Relaxed crystal structures

ThZnSiO (P4/nmm), relaxed in HSE06:
{"group": "P4/nmm", "origin": 2, "cell": {"a": 3.984, "c": 8.584}, "sites": [["Th", "2c", 0.25, 0.25, 0.1552], ["Zn", "2b", 0.75, 0.25, 0.5], ["Si", "2c", 0.25, 0.25, 0.6809], ["O", "2a", 0.75, 0.25, 0]]}

AcZnAsO (P4/nmm), relaxed in HSE06:
{"group": "P4/nmm", "origin": 2, "cell": {"a": 4.182, "c": 9.355}, "sites": [["Ac", "2c", 0.25, 0.25, 0.1374], ["Zn", "2b", 0.75, 0.25, 0.5], ["As", "2c", 0.25, 0.25, 0.6623], ["O", "2a", 0.75, 0.25, 0]]}

Mg3Zn5O8 (P3m1), relaxed in HSE06:
{"group": "P3m1", "cell": {"a": 3.26, "c": 20.674}, "sites": [["Mg", "1b", "1/3", "2/3", 0], ["Mg", "1c", "2/3", "1/3", 0.124], ["Mg", "1b", "1/3", "2/3", 0.2481], ["Zn", "1c", "2/3", "1/3", 0.374], ["Zn", "1b", "1/3", "2/3", 0.4996], ["Zn", "1c", "2/3", "1/3", 0.6253], ["Zn", "1b", "1/3", "2/3", 0.751], ["Zn", "1c", "2/3", "1/3", 0.8769], ["O", "1b", "1/3", "2/3", 0.0956], ["O", "1c", "2/3", "1/3", 0.2195], ["O", "1b", "1/3", "2/3", 0.344], ["O", "1c", "2/3", "1/3", 0.4704], ["O", "1b", "1/3", "2/3", 0.5961], ["O", "1c", "2/3", "1/3", 0.7218], ["O", "1b", "1/3", "2/3", 0.8475], ["O", "1c", "2/3", "1/3", 0.973]]}

AcThZn2SiAsO2 (P4mm), relaxed in HSE06:
{"group": "P4mm", "cell": {"a": 4.071, "c": 8.972}, "sites": [["O", "2c", 0.5, 0, 0], ["Th", "1a", 0, 0, 0.1295], ["Si", "1b", 0.5, 0.5, 0.309], ["Zn", "2c", 0.5, 0, 0.4716], ["As", "1a", 0, 0, 0.6576], ["Ac", "1b", 0.5, 0.5, 0.8345]]}

AcZnAsO (R-3m), relaxed in HSE06:
{"group": "R-3m", "cell": {"a": 4.194, "c": 32.992}, "sites": [["Ac", "6c", 0, 0, 0.3813], ["Zn", "6c", 0, 0, 0.1953], ["As", "6c", 0, 0, 0.1158], ["O", "6c", 0, 0, 0.3059]]}

AcZnAsO (Cmcm), relaxed in HSE06:
{"group": "Cmcm", "cell": {"a": 4.147, "b": 12.44, "c": 6.032}, "sites": [["Ac", "4c", 0, 0.3964, 0.25], ["Zn", "4c", 0, 0.1092, 0.25], ["As", "4c", 0, 0.7032, 0.25], ["O", "4a", 0, 0, 0]]}
